Relaxed structures: BiAl0.5Lu0.5O3/KNbO3 on K0.5Na0.5SbO3(001)

Each layer is strained to the substrate's lattice, and an alloy is one ordered cell. In a superlattice, the layers' middles were held while the interfaces relaxed.

Bulk KNbO3, strained in its (001) plane, started from a⁻a⁻c⁻ tilts (KNbO3), relaxed in r2SCAN:
{"group": "I4/mcm", "cell": {"a": 5.516, "c": 8.07}, "sites": [["K", "4b", 0, 0.5, 0.25], ["Nb", "4c", 0, 0, 0], ["O", "4a", 0, 0, 0.25], ["O", "8h", 0.2497, 0.2503, 0]]}

A superlattice of the two layers (6 Al, 11 Bi, 13 K, 5 Lu, 13 Nb and 72 O atoms), relaxed in r2SCAN:
120
Lattice="5.516 0 0 0 5.516 0 0.0766 -1.5413 48.8509" pbc="T T T"
O 1.334 1.353 0.024
O 1.42 4.133 0.049
Al 0.045 5.412 0.073
O 4.236 4.026 0.279
O 4.2 1.265 0.37
Bi 5.512 2.37 1.866
O 0.374 0.05 1.989
Bi 2.707 0.168 2.203
O 2.412 2.462 2.158
O 4.326 1.528 3.658
O 3.693 4.177 3.929
Al 2.802 2.528 4.083
Lu 5.514 5.298 4.145
O 1.856 0.912 4.218
O 1.298 3.588 4.571
O 3.227 2.575 6.018
Bi 2.757 4.839 5.953
O 5.082 4.912 6.317
Bi 0.031 2.629 6.369
O 1.496 3.878 7.749
O 0.978 1.044 8.065
Lu 2.786 2.198 8.227
Al 0.028 4.956 8.227
O 4.593 3.351 8.39
O 4.076 0.517 8.706
Bi 0.025 1.784 10.075
O 0.481 5.005 10.148
O 2.347 1.868 10.42
Bi 2.802 5.089 10.494
O 4.268 0.84 11.863
O 3.75 3.522 12.179
Al 2.8 1.917 12.341
Lu 0.042 4.675 12.341
O 1.849 0.312 12.503
O 1.332 2.995 12.819
Bi 2.797 4.262 14.188
O 3.253 1.967 14.262
O 5.119 4.346 14.534
Bi 0.058 2.05 14.607
O 1.495 3.28 15.94
Lu 2.824 1.494 16.39
O 0.977 0.431 16.512
Al 5.505 4.389 16.485
O 4.623 2.697 16.583
O 3.991 -0.18 16.852
Bi 0.138 1.633 18.329
O 0.397 3.962 18.379
O 2.392 1.875 18.512
Bi 2.662 4.221 18.65
O 1.757 -0.033 20.322
O 3.7 3.123 20.328
Al 2.705 1.55 20.466
Lu 5.47 4.325 20.526
O 4.322 0.619 20.56
O 1.11 2.468 20.761
Bi 5.377 1.632 22.306
K 2.672 4.219 22.534
O 2.934 1.499 22.619
O 5.334 3.83 22.689
O 1.301 -0.003 24.499
Nb 2.763 1.409 24.549
O 4.022 -0.167 24.647
O 1.429 2.738 24.645
Nb 5.49 4.161 24.733
O 4.231 2.574 24.777
O 0.051 4.092 26.648
O 2.741 1.256 26.693
K 5.543 1.316 26.685
K 2.773 4.053 26.682
Nb 2.797 1.267 28.625
O 1.419 -0.124 28.711
O 4.19 -0.101 28.682
O 1.398 2.645 28.684
O 4.164 2.67 28.656
Nb 5.558 4.029 28.749
K 0.058 1.244 30.704
O 2.82 1.249 30.713
K 2.814 3.999 30.703
O 5.562 3.997 30.695
O 1.452 -0.159 32.711
O 4.21 -0.166 32.713
Nb 2.835 1.217 32.712
O 1.459 2.599 32.711
O 4.217 2.592 32.713
Nb 0.077 3.975 32.712
K 0.077 1.217 34.729
O 2.833 1.217 34.729
O 0.078 3.975 34.729
K 2.835 3.975 34.729
O 1.452 -0.159 36.748
O 4.21 -0.166 36.746
Nb 2.835 1.217 36.747
O 1.459 2.599 36.748
O 4.217 2.592 36.746
Nb 0.077 3.975 36.747
K 0.077 1.217 38.764
O 2.836 1.216 38.764
O 0.075 3.974 38.764
K 2.835 3.975 38.764
Nb 2.836 1.204 40.699
O 1.468 -0.165 40.807
O 4.206 -0.165 40.818
O 1.469 2.573 40.809
O 4.206 2.572 40.819
Nb 0.08 3.962 40.903
K 0.08 1.194 42.849
O 0.095 3.952 42.802
O 2.822 1.187 42.878
K 2.84 3.948 42.85
Nb 2.843 1.183 44.749
O 1.469 -0.207 44.941
O 4.229 -0.201 44.887
O 1.464 2.554 44.94
O 4.223 2.56 44.878
Nb 0.076 3.939 45.088
K 0.091 1.164 46.941
O 2.938 1.164 46.961
O 5.535 3.911 46.969
K 2.842 3.961 46.967
Nb 2.806 1.243 48.82
